Relaxed point defects in MgCd3S4 (P-43m)

Each is one defect in a periodic cell, named by the atoms that it adds and removes. Nearby atoms may have rearranged, and its site needn't be the most stable one. Unless it was free, the lattice is the bulk crystal's, which may come from another functional.

Ga in place of one Cd atom (Cd17GaMg6S24, charge +1), relaxed in r2SCAN+rVV10:
48
Lattice="-5.7987 -5.7987 5.7987 -5.7987 5.7987 5.7987 -5.7987 0 -11.5974" pbc="T T T"
S -7.095 1.552 -7.339
S -10.153 -1.4 -7.218
S -10.201 4.411 -7.156
Mg -11.616 -5.762 -5.752
Cd -8.692 -2.88 -5.786
Mg -11.564 -0.048 -5.764
Mg -5.761 0.039 -5.825
Cd -8.685 2.919 -5.795
S -7.174 -1.389 -4.423
S -10.159 1.398 -4.397
S -4.396 1.429 -4.371
S -12.988 4.379 -4.372
S -10.284 -4.246 -4.242
S -12.88 -1.56 -4.232
Ga -11.583 -2.907 -2.885
Cd -14.488 -0.032 -2.863
Cd -8.688 -0.035 -2.921
Cd -2.887 0.008 -2.889
Cd -11.586 2.875 -2.889
Cd -5.808 2.895 -2.851
S -10.292 -1.553 -1.542
S -4.373 -1.419 -1.411
S -13.018 1.398 -1.384
S -7.236 1.37 -1.405
S -10.186 4.381 -1.405
Cd -8.691 -2.943 -0.009
Mg -11.617 -0.049 -0.013
Mg -5.791 -0.013 0.002
Cd -8.692 2.886 0.017
S -13.024 -1.403 1.441
S -7.221 -1.431 1.386
S -10.18 1.348 1.38
S -4.403 1.419 1.438
S -7.206 4.377 1.429
Cd -5.769 -2.899 2.87
Cd -14.497 0.013 2.945
Cd -8.688 -0.026 2.91
Cd -2.88 0.012 2.872
Cd -11.552 2.891 2.863
Cd -5.82 2.893 2.952
S -7.178 -4.369 4.392
S -10.159 -1.431 4.43
S -12.969 1.416 4.379
S -7.195 1.351 4.437
Cd -8.682 -2.938 5.825
Mg -11.586 -0.015 5.818
Cd -8.684 2.891 5.798
S -10.141 1.374 7.222
